Relaxed structures from a DFT study of atomic H adsorbed on Ir(111) precovered with 1.9 acac per nm²

They can include metastable forms and reference structures, such as a clean host or a free molecule. Learned potentials proposed many of the starting structures, and made any amorphous part.

A slab (C15H22Ir150O6), relaxed in rev-vdW-DF2 with the first 100 atoms held:
193
Lattice="13.643 0 0 -6.8215 11.8152 0 0 0 30" pbc="T T F"
Ir 1.364 0.788 6
Ir 4.093 0.788 6
Ir 6.821 0.788 6
Ir 9.55 0.788 6
Ir 12.279 0.788 6
Ir 0 3.151 6
Ir 2.729 3.151 6
Ir 5.457 3.151 6
Ir 8.186 3.151 6
Ir 10.914 3.151 6
Ir -1.364 5.514 6
Ir 1.364 5.514 6
Ir 4.093 5.514 6
Ir 6.822 5.514 6
Ir 9.55 5.514 6
Ir -2.729 7.877 6
Ir 0 7.877 6
Ir 2.729 7.877 6
Ir 5.457 7.877 6
Ir 8.186 7.877 6
Ir -4.093 10.24 6
Ir -1.364 10.24 6
Ir 1.364 10.24 6
Ir 4.093 10.24 6
Ir 6.822 10.24 6
Ir 0 0 8.228
Ir 2.729 0 8.228
Ir 5.457 0 8.228
Ir 8.186 0 8.228
Ir 10.914 0 8.228
Ir -1.364 2.363 8.228
Ir 1.364 2.363 8.228
Ir 4.093 2.363 8.228
Ir 6.822 2.363 8.228
Ir 9.55 2.363 8.228
Ir -2.729 4.726 8.228
Ir 0 4.726 8.228
Ir 2.729 4.726 8.228
Ir 5.457 4.726 8.228
Ir 8.186 4.726 8.228
Ir -4.093 7.089 8.228
Ir -1.364 7.089 8.228
Ir 1.364 7.089 8.228
Ir 4.093 7.089 8.228
Ir 6.821 7.089 8.228
Ir -5.457 9.452 8.228
Ir -2.729 9.452 8.228
Ir 0 9.452 8.228
Ir 2.729 9.452 8.228
Ir 5.457 9.452 8.228
Ir 0 1.575 10.456
Ir 2.729 1.575 10.456
Ir 5.457 1.575 10.456
Ir 8.186 1.575 10.456
Ir 10.914 1.575 10.456
Ir -1.364 3.938 10.456
Ir 1.364 3.938 10.456
Ir 4.093 3.938 10.456
Ir 6.822 3.938 10.456
Ir 9.55 3.938 10.456
Ir -2.729 6.301 10.456
Ir 0 6.301 10.456
Ir 2.729 6.301 10.456
Ir 5.457 6.301 10.456
Ir 8.186 6.301 10.456
Ir -4.093 8.665 10.456
Ir -1.364 8.665 10.456
Ir 1.364 8.665 10.456
Ir 4.093 8.665 10.456
Ir 6.821 8.665 10.456
Ir -5.457 11.027 10.456
Ir -2.729 11.027 10.456
Ir 0 11.027 10.456
Ir 2.729 11.027 10.456
Ir 5.457 11.027 10.456
Ir 1.364 0.788 12.684
Ir 4.093 0.788 12.684
Ir 6.821 0.788 12.684
Ir 9.55 0.788 12.684
Ir 12.279 0.788 12.684
Ir 0 3.151 12.684
Ir 2.729 3.151 12.684
Ir 5.457 3.151 12.684
Ir 8.186 3.151 12.684
Ir 10.914 3.151 12.684
Ir -1.364 5.514 12.684
Ir 1.364 5.514 12.684
Ir 4.093 5.514 12.684
Ir 6.822 5.514 12.684
Ir 9.55 5.514 12.684
Ir -2.729 7.877 12.684
Ir 0 7.877 12.684
Ir 2.729 7.877 12.684
Ir 5.457 7.877 12.684
Ir 8.186 7.877 12.684
Ir -4.093 10.24 12.684
Ir -1.364 10.24 12.684
Ir 1.364 10.24 12.684
Ir 4.093 10.24 12.684
Ir 6.822 10.24 12.684
Ir 8.189 -0.001 14.896
Ir -1.347 2.37 14.939
Ir 1.353 2.363 14.938
Ir 4.093 2.361 14.893
Ir 6.831 2.366 14.886
Ir 9.562 2.376 14.892
Ir -2.73 4.737 14.908
Ir -0.011 4.719 14.948
Ir 2.711 4.723 14.912
Ir 5.461 4.729 14.881
Ir 8.199 4.741 14.912
Ir -1.362 7.081 14.939
Ir 1.355 7.076 14.907
Ir 4.083 7.082 14.89
Ir 6.831 7.097 14.945
Ir 9.551 7.086 14.919
Ir -2.721 9.449 14.885
Ir 0.013 9.438 14.935
Ir 2.713 9.439 14.902
Ir 8.175 9.448 14.915
Ir 5.463 9.452 14.9
Ir -4.1 11.806 14.898
Ir -1.362 11.812 14.896
Ir 4.103 11.809 14.899
Ir 6.82 11.809 14.902
Ir 4.098 8.667 17.037
Ir 10.893 1.542 17.052
Ir 0.025 1.577 17.109
Ir 2.791 1.577 17.056
Ir 5.475 1.599 17.078
Ir 8.186 1.58 17.078
Ir -1.379 3.909 17.106
Ir 1.407 3.932 17.124
Ir 4.125 3.943 17.072
Ir 6.821 3.921 17.071
Ir 5.43 6.277 17.06
Ir 8.155 6.274 17.128
Ir -4.077 8.705 17.065
Ir -1.374 8.658 17.099
Ir 1.393 8.694 17.135
Ir 6.832 8.659 17.131
Ir -2.744 11.05 17.101
Ir 2.723 11.044 17.068
Ir 0.029 11.073 17.103
Ir 9.565 3.917 17.187
Ir -2.751 6.343 17.157
Ir 0.002 6.299 17.15
Ir 2.747 6.325 17.179
Ir -5.446 11.039 17.182
Ir 5.431 11.014 17.15
H -1.353 10.25 18.139
O 0.456 1.194 19.042
O -1.89 3.777 19.061
C 10.462 4.268 19.128
C 2.034 6.908 19.128
O 1.856 8.273 19.074
C -6.192 11.645 19.124
O 1.21 3.937 19.198
C -3.062 5.826 19.201
C 0.608 6.25 19.197
O 8.269 6.441 19.221
O 6.552 8.682 19.232
C 6.023 11.018 19.193
C 0.684 4.914 19.795
H -2.164 6.08 19.785
C 9.404 6.467 19.774
H -0.033 6.92 19.793
C 5.998 9.682 19.773
H 5.379 11.709 19.759
H 3.994 7.016 20.011
H 9.691 2.502 20.09
H -4.276 11.803 20.099
C 9.689 3.589 20.248
C 3.027 6.537 20.219
H 8.647 3.934 20.289
H 3.19 5.451 20.269
H -5.051 10.206 20.29
C -5.235 11.288 20.25
H 4.222 9.569 20.917
H -3.439 8.003 20.999
C 9.499 7.16 21.098
C 5.309 9.458 21.083
H 10.182 3.801 21.217
C 0.257 4.682 21.211
H 2.656 6.9 21.197
H -5.664 11.623 21.214
H -0.784 5.012 21.337
H 8.518 7.537 21.41
H 0.341 3.617 21.461
H 5.509 8.45 21.466
H 5.604 10.222 21.817
H 0.879 5.287 21.891
H -3.731 6.483 21.861

A slab (C15H22Ir150O6), relaxed in rev-vdW-DF2 with the first 100 atoms held:
193
Lattice="13.643 0 0 -6.8215 11.8152 0 0 0 30" pbc="T T F"
Ir 1.364 0.788 6
Ir 4.093 0.788 6
Ir 6.821 0.788 6
Ir 9.55 0.788 6
Ir 12.279 0.788 6
Ir 0 3.151 6
Ir 2.729 3.151 6
Ir 5.457 3.151 6
Ir 8.186 3.151 6
Ir 10.914 3.151 6
Ir -1.364 5.514 6
Ir 1.364 5.514 6
Ir 4.093 5.514 6
Ir 6.822 5.514 6
Ir 9.55 5.514 6
Ir -2.729 7.877 6
Ir 0 7.877 6
Ir 2.729 7.877 6
Ir 5.457 7.877 6
Ir 8.186 7.877 6
Ir -4.093 10.24 6
Ir -1.364 10.24 6
Ir 1.364 10.24 6
Ir 4.093 10.24 6
Ir 6.822 10.24 6
Ir 0 0 8.228
Ir 2.729 0 8.228
Ir 5.457 0 8.228
Ir 8.186 0 8.228
Ir 10.914 0 8.228
Ir -1.364 2.363 8.228
Ir 1.364 2.363 8.228
Ir 4.093 2.363 8.228
Ir 6.822 2.363 8.228
Ir 9.55 2.363 8.228
Ir -2.729 4.726 8.228
Ir 0 4.726 8.228
Ir 2.729 4.726 8.228
Ir 5.457 4.726 8.228
Ir 8.186 4.726 8.228
Ir -4.093 7.089 8.228
Ir -1.364 7.089 8.228
Ir 1.364 7.089 8.228
Ir 4.093 7.089 8.228
Ir 6.821 7.089 8.228
Ir -5.457 9.452 8.228
Ir -2.729 9.452 8.228
Ir 0 9.452 8.228
Ir 2.729 9.452 8.228
Ir 5.457 9.452 8.228
Ir 0 1.575 10.456
Ir 2.729 1.575 10.456
Ir 5.457 1.575 10.456
Ir 8.186 1.575 10.456
Ir 10.914 1.575 10.456
Ir -1.364 3.938 10.456
Ir 1.364 3.938 10.456
Ir 4.093 3.938 10.456
Ir 6.822 3.938 10.456
Ir 9.55 3.938 10.456
Ir -2.729 6.301 10.456
Ir 0 6.301 10.456
Ir 2.729 6.301 10.456
Ir 5.457 6.301 10.456
Ir 8.186 6.301 10.456
Ir -4.093 8.665 10.456
Ir -1.364 8.665 10.456
Ir 1.364 8.665 10.456
Ir 4.093 8.665 10.456
Ir 6.821 8.665 10.456
Ir -5.457 11.027 10.456
Ir -2.729 11.027 10.456
Ir 0 11.027 10.456
Ir 2.729 11.027 10.456
Ir 5.457 11.027 10.456
Ir 1.364 0.788 12.684
Ir 4.093 0.788 12.684
Ir 6.821 0.788 12.684
Ir 9.55 0.788 12.684
Ir 12.279 0.788 12.684
Ir 0 3.151 12.684
Ir 2.729 3.151 12.684
Ir 5.457 3.151 12.684
Ir 8.186 3.151 12.684
Ir 10.914 3.151 12.684
Ir -1.364 5.514 12.684
Ir 1.364 5.514 12.684
Ir 4.093 5.514 12.684
Ir 6.822 5.514 12.684
Ir 9.55 5.514 12.684
Ir -2.729 7.877 12.684
Ir 0 7.877 12.684
Ir 2.729 7.877 12.684
Ir 5.457 7.877 12.684
Ir 8.186 7.877 12.684
Ir -4.093 10.24 12.684
Ir -1.364 10.24 12.684
Ir 1.364 10.24 12.684
Ir 4.093 10.24 12.684
Ir 6.822 10.24 12.684
Ir 0.008 0.005 14.906
Ir 2.72 0.001 14.913
Ir 5.456 0.004 14.89
Ir 8.189 0.007 14.884
Ir 10.919 0.01 14.878
Ir 1.359 2.355 14.917
Ir 4.083 2.36 14.894
Ir 6.825 2.38 14.902
Ir 9.559 2.381 14.924
Ir 2.708 4.715 14.915
Ir 5.467 4.736 14.91
Ir 8.189 4.733 14.913
Ir -4.085 7.075 14.928
Ir -1.372 7.072 14.905
Ir 1.351 7.08 14.893
Ir 4.105 7.081 14.914
Ir 6.83 7.081 14.899
Ir -2.715 9.438 14.93
Ir -0.02 9.438 14.91
Ir -5.442 9.461 14.909
Ir 2.726 9.453 14.883
Ir 5.465 9.455 14.889
Ir -1.36 2.365 14.956
Ir -0.001 4.713 14.954
Ir 10.913 4.711 14.95
Ir 6.817 8.682 17.049
Ir -0.001 1.527 17.135
Ir 8.165 1.536 17.061
Ir 10.898 1.527 17.135
Ir 5.457 1.575 17.079
Ir -1.345 3.926 17.127
Ir 4.128 3.938 17.055
Ir 9.537 3.899 17.116
Ir 1.417 3.978 17.131
Ir 2.721 6.334 17.064
Ir 5.422 6.301 17.128
Ir 8.166 6.348 17.145
Ir -4.087 8.665 17.07
Ir -1.346 8.716 17.143
Ir 1.402 8.684 17.055
Ir 4.092 8.683 17.067
Ir -5.432 11.002 17.132
Ir 0.006 11.049 17.068
Ir 2.723 11.014 17.065
Ir 5.429 10.999 17.055
Ir -2.712 11.061 17.075
Ir 2.746 1.597 17.195
Ir 6.839 3.93 17.188
Ir -2.73 6.298 17.153
Ir 0.007 6.356 17.171
H 10.878 1.535 18.739
C 1.981 2.18 19.135
O 1.791 3.547 19.074
O 9.009 3.802 19.071
C 7.722 4.307 19.13
C -0.703 6.938 19.129
O -0.916 8.296 19.074
C 0.568 1.528 19.186
O -1.497 3.947 19.214
C 7.859 5.856 19.199
C -2.122 6.252 19.193
O 5.554 6.511 19.233
O -5.694 11.01 19.241
H -0.109 2.207 19.727
C 0.537 0.187 19.759
C -2.006 4.932 19.813
H 8.767 6.104 19.771
C 6.706 6.557 19.751
H -2.771 6.915 19.79
H 1.226 7.156 20.049
H 3.897 2.342 20.11
H 6.919 2.558 20.104
H 0.548 5.516 20.216
C 0.3 6.588 20.217
H 3.138 0.738 20.288
C 2.942 1.819 20.257
C 6.934 3.646 20.251
H 5.899 4.014 20.284
H 12.366 0.163 20.847
H 7.558 8.194 20.784
C 6.859 7.366 21.002
C 6.612 11.77 21.035
H 2.511 2.143 21.224
H 7.423 3.861 21.221
H 10.146 4.525 21.239
C -2.411 4.715 21.238
H -0.108 6.877 21.204
H 5.894 7.777 21.321
H 6.727 10.736 21.38
H -1.909 3.831 21.651
H 0.124 0.66 21.812
H 7.31 6.764 21.806
H -2.212 5.604 21.852

A slab (C15H22Ir150O6), relaxed in rev-vdW-DF2 with the first 100 atoms held:
193
Lattice="13.643 0 0 -6.8215 11.8152 0 0 0 30" pbc="T T F"
Ir 1.364 0.788 6
Ir 4.093 0.788 6
Ir 6.821 0.788 6
Ir 9.55 0.788 6
Ir 12.279 0.788 6
Ir 0 3.151 6
Ir 2.729 3.151 6
Ir 5.457 3.151 6
Ir 8.186 3.151 6
Ir 10.914 3.151 6
Ir -1.364 5.514 6
Ir 1.364 5.514 6
Ir 4.093 5.514 6
Ir 6.822 5.514 6
Ir 9.55 5.514 6
Ir -2.729 7.877 6
Ir 0 7.877 6
Ir 2.729 7.877 6
Ir 5.457 7.877 6
Ir 8.186 7.877 6
Ir -4.093 10.24 6
Ir -1.364 10.24 6
Ir 1.364 10.24 6
Ir 4.093 10.24 6
Ir 6.822 10.24 6
Ir 0 0 8.228
Ir 2.729 0 8.228
Ir 5.457 0 8.228
Ir 8.186 0 8.228
Ir 10.914 0 8.228
Ir -1.364 2.363 8.228
Ir 1.364 2.363 8.228
Ir 4.093 2.363 8.228
Ir 6.822 2.363 8.228
Ir 9.55 2.363 8.228
Ir -2.729 4.726 8.228
Ir 0 4.726 8.228
Ir 2.729 4.726 8.228
Ir 5.457 4.726 8.228
Ir 8.186 4.726 8.228
Ir -4.093 7.089 8.228
Ir -1.364 7.089 8.228
Ir 1.364 7.089 8.228
Ir 4.093 7.089 8.228
Ir 6.821 7.089 8.228
Ir -5.457 9.452 8.228
Ir -2.729 9.452 8.228
Ir 0 9.452 8.228
Ir 2.729 9.452 8.228
Ir 5.457 9.452 8.228
Ir 0 1.575 10.456
Ir 2.729 1.575 10.456
Ir 5.457 1.575 10.456
Ir 8.186 1.575 10.456
Ir 10.914 1.575 10.456
Ir -1.364 3.938 10.456
Ir 1.364 3.938 10.456
Ir 4.093 3.938 10.456
Ir 6.822 3.938 10.456
Ir 9.55 3.938 10.456
Ir -2.729 6.301 10.456
Ir 0 6.301 10.456
Ir 2.729 6.301 10.456
Ir 5.457 6.301 10.456
Ir 8.186 6.301 10.456
Ir -4.093 8.665 10.456
Ir -1.364 8.665 10.456
Ir 1.364 8.665 10.456
Ir 4.093 8.665 10.456
Ir 6.821 8.665 10.456
Ir -5.457 11.027 10.456
Ir -2.729 11.027 10.456
Ir 0 11.027 10.456
Ir 2.729 11.027 10.456
Ir 5.457 11.027 10.456
Ir 1.364 0.788 12.684
Ir 4.093 0.788 12.684
Ir 6.821 0.788 12.684
Ir 9.55 0.788 12.684
Ir 12.279 0.788 12.684
Ir 0 3.151 12.684
Ir 2.729 3.151 12.684
Ir 5.457 3.151 12.684
Ir 8.186 3.151 12.684
Ir 10.914 3.151 12.684
Ir -1.364 5.514 12.684
Ir 1.364 5.514 12.684
Ir 4.093 5.514 12.684
Ir 6.822 5.514 12.684
Ir 9.55 5.514 12.684
Ir -2.729 7.877 12.684
Ir 0 7.877 12.684
Ir 2.729 7.877 12.684
Ir 5.457 7.877 12.684
Ir 8.186 7.877 12.684
Ir -4.093 10.24 12.684
Ir -1.364 10.24 12.684
Ir 1.364 10.24 12.684
Ir 4.093 10.24 12.684
Ir 6.822 10.24 12.684
Ir 0.006 -0.001 14.901
Ir -1.354 2.357 14.899
Ir 1.363 2.357 14.902
Ir 4.082 2.357 14.894
Ir 6.826 2.366 14.894
Ir 9.556 2.37 14.898
Ir -2.721 4.742 14.893
Ir 0.017 4.733 14.939
Ir 2.717 4.727 14.936
Ir 5.461 4.728 14.891
Ir 8.197 4.735 14.893
Ir -4.086 7.097 14.93
Ir -1.368 7.1 14.911
Ir 1.354 7.083 14.947
Ir 4.081 7.086 14.916
Ir 6.83 7.089 14.889
Ir -2.73 9.445 14.923
Ir 0.003 9.441 14.934
Ir 2.721 9.438 14.905
Ir 5.452 9.442 14.894
Ir -5.446 9.456 14.946
Ir -4.105 11.811 14.915
Ir -1.358 11.81 14.88
Ir 1.381 11.8 14.928
Ir 4.078 11.803 14.901
Ir 5.458 11.035 17.038
Ir 5.469 1.58 17.076
Ir 8.18 1.599 17.079
Ir 10.907 1.592 17.069
Ir -1.389 3.905 17.052
Ir 1.393 3.94 17.108
Ir 4.152 3.936 17.056
Ir 6.833 3.933 17.077
Ir 9.555 3.931 17.077
Ir -0.011 6.275 17.105
Ir 2.771 6.297 17.124
Ir 5.477 6.304 17.068
Ir 6.79 8.65 17.06
Ir -4.115 8.652 17.129
Ir -5.446 11.026 17.13
Ir -2.695 11.079 17.065
Ir -0.008 11.056 17.075
Ir 2.742 11.069 17.14
Ir -0.024 1.563 17.15
Ir 2.744 1.589 17.184
Ir -2.699 6.28 17.187
Ir 8.177 6.283 17.15
Ir -1.38 8.713 17.158
Ir 1.366 8.666 17.152
Ir 4.108 8.693 17.175
H 8.165 6.301 18.752
O 1.82 3.559 19.042
C 1.995 2.195 19.124
O -0.515 6.147 19.06
C -1.807 6.636 19.129
C 3.404 9.275 19.126
O 3.23 10.64 19.074
C 0.569 1.567 19.193
O 2.579 6.304 19.199
C -1.69 8.194 19.201
C 1.978 8.617 19.196
O -4 8.814 19.218
O -5.721 11.048 19.232
C 0.544 0.23 19.773
H -0.076 2.257 19.759
C 2.061 7.282 19.798
H -0.792 8.448 19.786
C -2.868 8.836 19.774
H 1.338 9.286 19.794
H 5.368 9.377 20
H 3.915 2.351 20.091
H -2.578 4.87 20.092
C 2.955 1.84 20.248
C 4.401 8.902 20.213
H 3.136 0.756 20.291
C -2.573 5.957 20.254
H -3.613 6.306 20.304
H 4.561 7.815 20.263
H 12.411 0.123 20.917
H -2.068 10.366 21.006
C 13.497 0.004 21.082
C -2.775 9.524 21.101
H 2.53 2.178 21.213
H -2.07 6.162 21.219
C 1.64 7.054 21.216
H 4.035 9.264 21.192
H 0.557 7.239 21.293
H -3.756 9.9 21.413
H 1.85 6.02 21.512
H 6.87 10.809 21.461
H 0.155 0.764 21.819
H 2.147 7.766 21.886
H -2.364 8.842 21.862

A slab (C15H22Ir150O6), relaxed in rev-vdW-DF2 with the first 100 atoms held:
193
Lattice="13.643 0 0 -6.8215 11.8152 0 0 0 30" pbc="T T F"
Ir 1.364 0.788 6
Ir 4.093 0.788 6
Ir 6.821 0.788 6
Ir 9.55 0.788 6
Ir 12.279 0.788 6
Ir 0 3.151 6
Ir 2.729 3.151 6
Ir 5.457 3.151 6
Ir 8.186 3.151 6
Ir 10.914 3.151 6
Ir -1.364 5.514 6
Ir 1.364 5.514 6
Ir 4.093 5.514 6
Ir 6.822 5.514 6
Ir 9.55 5.514 6
Ir -2.729 7.877 6
Ir 0 7.877 6
Ir 2.729 7.877 6
Ir 5.457 7.877 6
Ir 8.186 7.877 6
Ir -4.093 10.24 6
Ir -1.364 10.24 6
Ir 1.364 10.24 6
Ir 4.093 10.24 6
Ir 6.822 10.24 6
Ir 0 0 8.228
Ir 2.729 0 8.228
Ir 5.457 0 8.228
Ir 8.186 0 8.228
Ir 10.914 0 8.228
Ir -1.364 2.363 8.228
Ir 1.364 2.363 8.228
Ir 4.093 2.363 8.228
Ir 6.822 2.363 8.228
Ir 9.55 2.363 8.228
Ir -2.729 4.726 8.228
Ir 0 4.726 8.228
Ir 2.729 4.726 8.228
Ir 5.457 4.726 8.228
Ir 8.186 4.726 8.228
Ir -4.093 7.089 8.228
Ir -1.364 7.089 8.228
Ir 1.364 7.089 8.228
Ir 4.093 7.089 8.228
Ir 6.821 7.089 8.228
Ir -5.457 9.452 8.228
Ir -2.729 9.452 8.228
Ir 0 9.452 8.228
Ir 2.729 9.452 8.228
Ir 5.457 9.452 8.228
Ir 0 1.575 10.456
Ir 2.729 1.575 10.456
Ir 5.457 1.575 10.456
Ir 8.186 1.575 10.456
Ir 10.914 1.575 10.456
Ir -1.364 3.938 10.456
Ir 1.364 3.938 10.456
Ir 4.093 3.938 10.456
Ir 6.822 3.938 10.456
Ir 9.55 3.938 10.456
Ir -2.729 6.301 10.456
Ir 0 6.301 10.456
Ir 2.729 6.301 10.456
Ir 5.457 6.301 10.456
Ir 8.186 6.301 10.456
Ir -4.093 8.665 10.456
Ir -1.364 8.665 10.456
Ir 1.364 8.665 10.456
Ir 4.093 8.665 10.456
Ir 6.821 8.665 10.456
Ir -5.457 11.027 10.456
Ir -2.729 11.027 10.456
Ir 0 11.027 10.456
Ir 2.729 11.027 10.456
Ir 5.457 11.027 10.456
Ir 1.364 0.788 12.684
Ir 4.093 0.788 12.684
Ir 6.821 0.788 12.684
Ir 9.55 0.788 12.684
Ir 12.279 0.788 12.684
Ir 0 3.151 12.684
Ir 2.729 3.151 12.684
Ir 5.457 3.151 12.684
Ir 8.186 3.151 12.684
Ir 10.914 3.151 12.684
Ir -1.364 5.514 12.684
Ir 1.364 5.514 12.684
Ir 4.093 5.514 12.684
Ir 6.822 5.514 12.684
Ir 9.55 5.514 12.684
Ir -2.729 7.877 12.684
Ir 0 7.877 12.684
Ir 2.729 7.877 12.684
Ir 5.457 7.877 12.684
Ir 8.186 7.877 12.684
Ir -4.093 10.24 12.684
Ir -1.364 10.24 12.684
Ir 1.364 10.24 12.684
Ir 4.093 10.24 12.684
Ir 6.822 10.24 12.684
Ir 2.735 0.002 14.88
Ir 5.471 0.009 14.92
Ir 8.182 0.01 14.911
Ir 12.271 2.349 14.904
Ir 1.356 2.356 14.891
Ir 4.103 2.37 14.947
Ir 6.822 2.357 14.921
Ir 9.554 2.351 14.935
Ir -2.711 4.709 14.928
Ir -0.015 4.712 14.902
Ir 2.735 4.725 14.901
Ir 5.446 4.722 14.915
Ir 8.192 4.721 14.879
Ir -4.09 7.088 14.89
Ir -1.357 7.093 14.894
Ir 1.375 7.084 14.899
Ir 4.092 7.084 14.902
Ir 6.811 7.082 14.894
Ir -5.456 9.452 14.891
Ir -2.716 9.456 14.891
Ir 0.008 9.467 14.899
Ir 2.743 9.459 14.942
Ir 5.445 9.453 14.936
Ir 4.084 11.809 14.948
Ir 6.806 11.812 14.913
Ir 1.366 3.943 17.038
Ir 2.706 1.55 17.061
Ir 5.434 1.569 17.126
Ir 4.104 3.935 17.131
Ir -1.348 3.976 17.141
Ir 6.856 3.987 17.066
Ir 9.543 3.968 17.075
Ir -2.738 6.322 17.077
Ir -0.004 6.318 17.068
Ir 2.706 6.286 17.15
Ir 8.199 6.304 17.076
Ir -1.365 8.623 17.1
Ir 1.35 8.626 17.054
Ir -4.092 8.659 17.079
Ir 4.123 8.666 17.11
Ir 6.879 8.662 17.055
Ir -5.425 11.025 17.069
Ir -2.768 11.028 17.093
Ir 2.72 11.004 17.105
Ir 5.503 11.024 17.123
Ir 0.016 1.603 17.172
Ir 8.171 1.625 17.159
Ir 10.922 1.579 17.151
Ir 5.471 6.315 17.184
Ir 0.057 11.023 17.232
H -1.389 10.257 18.128
O 4.546 8.284 19.045
C -0.684 2.182 19.126
O -0.856 3.548 19.074
C 4.723 6.92 19.124
O 2.271 10.922 19.073
C 7.881 1.138 19.211
C 11.531 1.529 19.196
O 5.555 1.71 19.224
O 3.83 3.956 19.232
C 3.297 6.29 19.193
O 5.307 11.031 19.198
C 0.975 11.393 19.163
C 11.604 0.193 19.796
H 8.773 1.422 19.79
C 6.687 1.759 19.778
H 10.894 2.203 19.793
C 3.274 4.954 19.774
H 2.651 6.98 19.759
H 1.28 2.28 20
H 6.642 7.077 20.095
C 0.312 1.805 20.211
C 5.683 6.564 20.25
H 0.252 9.63 20.171
H 0.471 0.719 20.258
H 5.866 5.481 20.289
C 0.254 10.719 20.321
H -0.786 11.063 20.411
H 1.499 4.83 20.914
H 7.461 3.308 21.005
C 6.767 2.455 21.102
C 2.586 4.728 21.084
H -0.052 2.167 21.192
H 5.257 6.9 21.214
C 4.366 11.78 21.215
H 0.791 10.937 21.264
H 10.163 0.337 21.362
H 5.78 2.818 21.411
H 2.794 3.723 21.47
H 4.413 10.712 21.456
H 2.874 5.498 21.815
H 11.845 0.537 21.891
H 7.188 1.784 21.868
